Relaxed structures from a DFT study of Zn substituting for Ni at the Σ3 (112)[1-10] symmetric tilt grain boundary in CsCl-type NiAl

They can include metastable forms and reference structures, such as a clean host or a free molecule. Learned potentials proposed many of the starting structures, and made any amorphous part.

A slab (Al88Ni87Zn), relaxed in r2SCAN with the first 24 atoms held:
176
Lattice="8.0999 4.9602 0 -8.0999 4.9602 0 0 0 37.57" pbc="T T F"
Al -3.037 2.486 18.064
Al 1.013 2.486 18.064
Ni -7.087 4.933 18.107
Ni -3.037 4.933 18.107
Ni 1.013 4.933 18.107
Ni 5.063 4.933 18.107
Al -3.037 7.446 18.064
Al 1.013 7.446 18.064
Al -1.012 0.849 19.371
Ni -5.062 3.335 19.375
Ni -1.012 3.335 19.375
Ni 3.038 3.335 19.375
Al -5.062 5.809 19.371
Al -1.012 5.809 19.371
Al 3.038 5.809 19.371
Ni -1.012 8.295 19.375
Ni -7.087 4.955 20.629
Ni -3.037 4.955 20.629
Ni 1.013 4.955 20.629
Ni 5.063 4.955 20.629
Al -3.037 2.508 20.678
Al 1.013 2.507 20.678
Al -3.037 7.468 20.678
Al 1.013 7.468 20.678
Zn -1.014 5.848 5.477
Al -3.068 4.122 6.446
Al 1.039 4.122 6.446
Al 5.077 4.097 6.461
Al 0.995 9.058 6.462
Ni 1.008 1.579 6.637
Ni 5.064 6.539 6.638
Ni -3.018 6.553 6.616
Ni 0.99 6.553 6.615
Al -1.013 2.485 7.491
Al 3.033 2.488 7.493
Al 3.04 7.448 7.494
Ni -5.073 4.988 7.61
Ni 3.044 4.987 7.61
Ni 7.085 4.998 7.623
Al -1.014 7.487 7.577
Ni -1.014 4.951 7.729
Al 1.012 0.817 8.83
Ni -3.032 3.308 8.777
Ni 1.006 3.307 8.776
Ni 5.05 3.296 8.789
Al -3.053 5.779 8.835
Al 1.027 5.778 8.834
Al 5.061 5.777 8.83
Ni 1.024 8.256 8.788
Ni -1.012 1.678 9.939
Al -5.058 4.151 9.933
Al 3.033 4.151 9.933
Al -1.013 9.107 9.944
Al -1.013 4.133 9.979
Ni -5.07 6.649 9.952
Ni -1.012 6.632 9.962
Ni 3.045 6.648 9.952
Al -3.035 2.479 11.128
Al 1.01 2.48 11.128
Ni -7.085 4.95 11.139
Ni 5.06 4.949 11.139
Ni -3.04 4.953 11.145
Ni 1.016 4.953 11.144
Al -3.038 7.441 11.13
Al 1.013 7.441 11.13
Al -1.012 0.83 12.289
Ni -5.06 3.308 12.275
Ni -1.013 3.296 12.291
Ni 3.035 3.308 12.275
Al -5.064 5.795 12.293
Al -1.012 5.79 12.304
Al 3.04 5.795 12.293
Ni -1.012 8.264 12.286
Ni 1.012 1.67 13.48
Al -3.037 4.144 13.466
Al 1.013 4.144 13.466
Al 5.062 4.144 13.463
Ni -3.039 6.63 13.478
Ni 1.015 6.631 13.478
Ni 5.064 6.63 13.48
Al 1.014 9.105 13.463
Al -1.012 2.485 14.648
Al 3.037 2.488 14.643
Ni -5.063 4.973 14.627
Ni -1.012 4.97 14.636
Ni 3.039 4.973 14.627
Ni 7.088 4.967 14.626
Al -1.012 7.445 14.646
Al 3.04 7.448 14.643
Al 1.013 0.832 15.806
Ni -3.037 3.328 15.791
Ni 1.014 3.328 15.791
Ni 5.062 3.328 15.788
Al -3.038 5.793 15.806
Al 1.014 5.793 15.806
Al 5.063 5.792 15.806
Ni 1.015 8.288 15.788
Ni -1.012 1.651 17.017
Al -5.062 4.143 16.985
Al -1.012 4.142 16.987
Al 3.038 4.143 16.985
Ni -5.062 6.613 17.018
Ni -1.012 6.612 17.018
Ni 3.038 6.614 17.018
Al -1.012 9.102 16.984
Ni -1.012 1.67 21.729
Ni -5.06 6.626 21.722
Ni -1.012 6.63 21.722
Ni 3.036 6.626 21.721
Al -5.061 4.158 21.756
Al -1.012 4.16 21.761
Al 3.037 4.158 21.756
Al -1.012 9.121 21.756
Al 1.015 0.849 22.93
Al -3.034 5.808 22.934
Al 1.011 5.808 22.934
Al 5.062 5.809 22.93
Ni -3.036 3.346 22.962
Ni 1.013 3.345 22.961
Ni 5.064 3.345 22.952
Ni 1.012 8.305 22.952
Al -1.012 2.509 24.104
Al 3.043 2.497 24.084
Ni -5.058 4.982 24.106
Ni -1.011 4.993 24.118
Ni 3.035 4.983 24.106
Ni 7.089 4.994 24.102
Al -1.012 7.464 24.09
Al 3.033 7.457 24.084
Ni 1.022 1.688 25.261
Al -3.032 4.167 25.296
Al 1.009 4.167 25.296
Al 5.066 4.166 25.279
Ni -3.03 6.644 25.274
Ni 1.007 6.644 25.273
Ni 5.055 6.649 25.26
Al 1.011 9.126 25.279
Al -1.012 0.857 26.423
Ni -5.069 3.299 26.417
Ni 3.046 3.298 26.417
Al -5.053 5.795 26.43
Al 3.029 5.795 26.43
Ni -1.012 8.28 26.432
Ni -1.012 3.333 26.47
Al -1.012 5.811 26.457
Al -3.041 2.512 27.618
Al 1.017 2.512 27.619
Ni -7.088 5.009 27.606
Ni 5.064 5.009 27.607
Al -3.028 7.475 27.631
Al 1.004 7.475 27.631
Ni -3.025 5.009 27.654
Ni 1.002 5.01 27.653
Ni -1.012 1.692 28.747
Al -5.078 4.128 28.715
Al 3.053 4.128 28.715
Ni -5.053 6.608 28.747
Ni 3.029 6.609 28.747
Al -1.012 9.136 28.72
Al -1.012 4.182 28.848
Ni -1.012 6.643 28.813
Ni -3.067 3.312 29.925
Ni 1.041 3.312 29.926
Ni 5.062 3.327 29.98
Ni 1.011 8.287 29.98
Al 1.035 0.833 30.052
Al -3.001 5.774 30.062
Al 0.977 5.774 30.061
Al 5.04 5.794 30.052
Ni -5.028 4.879 30.901
Ni 3.003 4.879 30.901
Ni 7.087 4.997 30.91
Al -1.013 2.512 31.007
Al -1.013 7.601 31.026
Al 3.047 2.443 31.064
Al 3.028 7.404 31.064

A slab (Al88Ni87Zn), relaxed in r2SCAN with the first 24 atoms held:
176
Lattice="8.0999 4.9602 0 -8.0999 4.9602 0 0 0 37.57" pbc="T T F"
Al -3.037 2.486 18.064
Al 1.013 2.486 18.064
Ni -7.087 4.933 18.107
Ni -3.037 4.933 18.107
Ni 1.013 4.933 18.107
Ni 5.063 4.933 18.107
Al -3.037 7.446 18.064
Al 1.013 7.446 18.064
Al -1.012 0.849 19.371
Ni -5.062 3.335 19.375
Ni -1.012 3.335 19.375
Ni 3.038 3.335 19.375
Al -5.062 5.809 19.371
Al -1.012 5.809 19.371
Al 3.038 5.809 19.371
Ni -1.012 8.295 19.375
Ni -7.087 4.955 20.629
Ni -3.037 4.955 20.629
Ni 1.013 4.955 20.629
Ni 5.063 4.955 20.629
Al -3.037 2.508 20.678
Al 1.013 2.507 20.678
Al -3.037 7.468 20.678
Al 1.013 7.468 20.678
Zn 3.037 5.457 5.859
Al -3.044 4.134 6.502
Al 0.926 4.101 6.466
Al 5.147 4.101 6.466
Al 1.016 9.093 6.501
Ni 0.989 6.555 6.593
Ni 5.083 6.555 6.593
Ni 1.029 1.607 6.681
Ni -3.055 6.567 6.681
Al -1.019 2.489 7.535
Al 3.037 2.521 7.543
Al -1.008 7.449 7.534
Al 3.036 7.471 7.515
Ni -5.064 5.005 7.64
Ni -1.02 5.001 7.627
Ni 7.092 5.001 7.627
Ni -3.057 3.266 8.794
Ni 0.976 3.277 8.812
Ni 5.099 3.278 8.812
Al 1.049 5.753 8.791
Al 5.026 5.753 8.791
Ni 1.031 8.227 8.794
Al 1.011 0.799 8.856
Al -3.037 5.76 8.855
Al -1.027 4.14 9.942
Al 3.038 4.148 9.891
Al -0.998 9.101 9.943
Ni -1.023 1.673 9.952
Al -5.063 4.151 9.951
Ni -1.002 6.633 9.95
Ni -5.062 6.652 9.955
Ni 3.037 6.651 9.965
Al -3.039 2.473 11.135
Al 1.006 2.471 11.138
Ni 1.019 4.948 11.099
Ni 5.058 4.948 11.099
Al -3.031 7.432 11.137
Al 1.013 7.433 11.134
Ni -7.084 4.943 11.16
Ni -3.041 4.943 11.16
Al -1.02 0.823 12.291
Ni -5.062 3.295 12.286
Ni -1.015 3.298 12.283
Ni 3.038 3.299 12.262
Al -5.062 5.791 12.299
Al -1.004 5.784 12.291
Al 3.038 5.78 12.29
Ni -1.009 8.258 12.284
Al 5.06 4.14 13.45
Ni 1.006 1.663 13.484
Al -3.036 4.137 13.471
Al 1.016 4.14 13.45
Ni -3.031 6.623 13.484
Ni 1.019 6.622 13.48
Ni 5.057 6.621 13.48
Al 1.011 9.097 13.471
Al -1.015 2.483 14.645
Al 3.038 2.483 14.637
Ni -5.062 4.964 14.627
Ni -1.007 4.967 14.624
Ni 3.038 4.964 14.626
Ni 7.083 4.967 14.625
Al -1.009 7.443 14.645
Al 3.038 7.44 14.648
Al 1.012 0.83 15.807
Ni -3.037 3.327 15.794
Ni 1.014 3.326 15.784
Ni 5.063 3.326 15.784
Al -3.036 5.79 15.807
Al 1.014 5.789 15.805
Al 5.061 5.789 15.805
Ni 1.014 8.287 15.794
Ni -1.013 1.65 17.017
Al -5.062 4.142 16.986
Al -1.011 4.141 16.984
Al 3.038 4.14 16.984
Ni -5.062 6.612 17.015
Ni -1.011 6.611 17.018
Ni 3.038 6.612 17.019
Al -1.013 9.101 16.984
Ni -1.012 1.669 21.723
Ni -5.062 6.629 21.723
Ni -1.012 6.629 21.723
Ni 3.038 6.629 21.723
Al -5.062 4.16 21.757
Al -1.012 4.16 21.757
Al 3.038 4.16 21.757
Al -1.012 9.12 21.757
Al 1.013 0.85 22.933
Al -3.037 5.81 22.933
Al 1.013 5.81 22.933
Al 5.063 5.81 22.933
Ni -3.036 3.346 22.957
Ni 1.013 3.346 22.957
Ni 5.063 3.347 22.957
Ni 1.013 8.306 22.957
Al -1.012 2.503 24.09
Al 3.038 2.503 24.09
Ni -5.061 4.99 24.106
Ni -1.011 4.99 24.106
Ni 3.038 4.99 24.106
Ni 7.089 4.99 24.106
Al -1.012 7.463 24.09
Al 3.038 7.463 24.09
Ni 1.013 1.689 25.272
Al -3.037 4.169 25.287
Al 1.013 4.168 25.287
Al 5.063 4.169 25.287
Ni -3.037 6.649 25.272
Ni 1.013 6.649 25.272
Ni 5.063 6.649 25.272
Al 1.013 9.129 25.287
Al -1.012 0.849 26.434
Ni -5.062 3.314 26.431
Ni -1.012 3.314 26.431
Ni 3.038 3.314 26.431
Al -5.062 5.809 26.434
Al -1.012 5.809 26.434
Al 3.038 5.809 26.434
Ni -1.012 8.274 26.431
Al -3.037 2.521 27.634
Al 1.013 2.521 27.634
Ni -7.087 5.019 27.626
Ni -3.037 5.019 27.626
Ni 1.013 5.019 27.626
Ni 5.063 5.019 27.626
Al -3.037 7.481 27.634
Al 1.013 7.481 27.634
Al -5.063 4.145 28.73
Al -1.012 4.145 28.73
Al 3.038 4.145 28.73
Al -1.013 9.105 28.73
Ni -1.012 1.666 28.764
Ni -5.062 6.626 28.764
Ni -1.012 6.626 28.764
Ni 3.038 6.626 28.764
Ni -3.038 3.359 29.966
Ni 1.012 3.359 29.966
Ni 5.061 3.359 29.966
Ni 1.012 8.319 29.966
Al 1.012 0.858 30.068
Al -3.038 5.818 30.068
Al 1.012 5.818 30.068
Al 5.062 5.818 30.068
Ni -5.063 4.914 30.918
Ni -1.013 4.914 30.918
Ni 3.037 4.914 30.918
Ni 7.087 4.914 30.918
Al -1.013 2.483 31.067
Al 3.037 2.483 31.067
Al -1.013 7.443 31.067
Al 3.037 7.443 31.067

A slab (Al88Ni87Zn), relaxed in r2SCAN with the first 24 atoms held:
176
Lattice="8.0999 4.9602 0 -8.0999 4.9602 0 0 0 37.57" pbc="T T F"
Al -3.037 2.486 18.064
Al 1.013 2.486 18.064
Ni -7.087 4.933 18.107
Ni -3.037 4.933 18.107
Ni 1.013 4.933 18.107
Ni 5.063 4.933 18.107
Al -3.037 7.446 18.064
Al 1.013 7.446 18.064
Al -1.012 0.849 19.371
Ni -5.062 3.335 19.375
Ni -1.012 3.335 19.375
Ni 3.038 3.335 19.375
Al -5.062 5.809 19.371
Al -1.012 5.809 19.371
Al 3.038 5.809 19.371
Ni -1.012 8.295 19.375
Ni -7.087 4.955 20.629
Ni -3.037 4.955 20.629
Ni 1.013 4.955 20.629
Ni 5.063 4.955 20.629
Al -3.037 2.508 20.678
Al 1.013 2.507 20.678
Al -3.037 7.468 20.678
Al 1.013 7.468 20.678
Al -3.038 4.104 6.503
Al 1.012 4.104 6.503
Al 5.062 4.104 6.503
Al 1.012 9.065 6.503
Ni 1.012 1.575 6.651
Ni -3.038 6.535 6.651
Ni 1.012 6.536 6.651
Ni 5.062 6.535 6.651
Al -1.013 2.481 7.501
Al 3.037 2.481 7.501
Al -1.013 7.441 7.501
Al 3.037 7.441 7.501
Ni -5.063 4.983 7.604
Ni -1.013 4.983 7.604
Ni 3.037 4.983 7.604
Ni 7.087 4.983 7.604
Al 1.013 0.808 8.84
Ni -3.037 3.288 8.804
Ni 1.013 3.288 8.804
Ni 5.063 3.288 8.805
Al -3.037 5.768 8.839
Al 1.013 5.768 8.839
Al 5.063 5.768 8.839
Ni 1.013 8.248 8.805
Ni -1.012 1.683 9.945
Al -5.062 4.147 9.935
Al -1.012 4.147 9.935
Al 3.038 4.147 9.935
Ni -5.062 6.643 9.946
Ni -1.012 6.644 9.946
Ni 3.038 6.644 9.946
Al -1.012 9.107 9.935
Al -3.037 2.473 11.135
Al 1.013 2.473 11.135
Ni -7.086 4.943 11.144
Ni -3.037 4.943 11.144
Ni 1.013 4.943 11.144
Ni 5.063 4.943 11.144
Al -3.037 7.433 11.135
Al 1.013 7.433 11.135
Al -1.011 0.83 12.292
Ni -5.062 3.303 12.279
Ni -1.012 3.303 12.278
Ni 3.038 3.303 12.279
Al -5.061 5.79 12.292
Al -1.011 5.79 12.292
Al 3.038 5.79 12.292
Ni -1.012 8.264 12.279
Ni 1.014 1.666 13.48
Al -3.036 4.14 13.465
Al 1.013 4.14 13.465
Al 5.064 4.14 13.465
Ni -3.036 6.626 13.48
Ni 1.014 6.626 13.481
Ni 5.063 6.626 13.48
Al 1.014 9.1 13.465
Al -1.011 2.484 14.644
Al 3.039 2.484 14.644
Ni -5.061 4.968 14.627
Ni -1.011 4.969 14.628
Ni 3.039 4.968 14.627
Ni 7.089 4.968 14.628
Al -1.011 7.445 14.644
Al 3.039 7.444 14.644
Al 1.013 0.831 15.806
Ni -3.036 3.327 15.789
Ni 1.014 3.327 15.789
Ni 5.064 3.327 15.789
Al -3.037 5.791 15.806
Al 1.013 5.791 15.806
Al 5.063 5.791 15.806
Ni 1.014 8.287 15.789
Ni -1.012 1.651 17.017
Al -5.062 4.142 16.985
Al -1.012 4.141 16.985
Al 3.038 4.142 16.985
Ni -5.062 6.612 17.018
Ni -1.012 6.612 17.017
Ni 3.038 6.612 17.018
Al -1.012 9.101 16.985
Ni -1.012 1.67 21.726
Ni -5.063 6.628 21.725
Ni -1.012 6.63 21.722
Ni 3.04 6.628 21.725
Al -5.061 4.16 21.756
Al -1.012 4.159 21.757
Al 3.037 4.16 21.756
Al -1.012 9.123 21.761
Al 1.01 0.85 22.938
Al -3.037 5.809 22.93
Al 1.013 5.809 22.93
Al 5.066 5.81 22.938
Ni -3.034 3.346 22.956
Ni 1.011 3.346 22.955
Ni 5.06 3.348 22.955
Ni 1.017 8.308 22.956
Al -1.012 2.504 24.099
Al 3.035 2.503 24.09
Ni -5.058 4.989 24.104
Ni -1.012 4.991 24.105
Ni 3.034 4.989 24.104
Ni 7.088 4.986 24.124
Al -1.012 7.465 24.086
Al 3.041 7.463 24.089
Ni 1.014 1.688 25.282
Al -3.032 4.166 25.287
Al 1.009 4.166 25.287
Al 5.056 4.168 25.286
Ni -3.039 6.646 25.261
Ni 1.015 6.647 25.261
Ni 5.061 6.648 25.283
Al 1.02 9.128 25.287
Al -1.012 0.857 26.445
Ni -5.051 3.306 26.432
Ni -1.012 3.324 26.45
Ni 3.026 3.306 26.432
Al -5.054 5.8 26.433
Al -1.012 5.812 26.426
Al 3.03 5.8 26.433
Ni -1.012 8.281 26.423
Al -3.03 2.521 27.65
Ni -7.079 5.018 27.627
Ni -3.02 5.01 27.633
Ni 0.997 5.011 27.632
Ni 5.055 5.018 27.627
Al -3.041 7.484 27.616
Al 1.017 7.484 27.616
Al 1.006 2.522 27.65
Al -5.056 4.134 28.731
Al 3.031 4.134 28.731
Ni -5.061 6.617 28.75
Ni 3.036 6.617 28.749
Ni -1.012 6.653 28.728
Al -1.012 9.114 28.721
Ni -1.012 1.691 28.785
Al -1.012 4.164 28.777
Ni 5.074 3.342 29.951
Ni -3.008 3.374 29.999
Ni 0.981 3.373 30
Al -3.037 5.838 30.026
Al 1.012 5.838 30.025
Ni 0.998 8.303 29.952
Al 1.018 0.846 30.066
Al 5.056 5.806 30.065
Ni -5.047 4.916 30.905
Ni 3.022 4.916 30.905
Ni 7.087 4.879 30.916
Al -1.014 2.347 31.118
Al 3.043 2.484 31.059
Al -1.014 7.437 31.115
Al 3.031 7.444 31.059
Zn -1.014 4.849 31.406
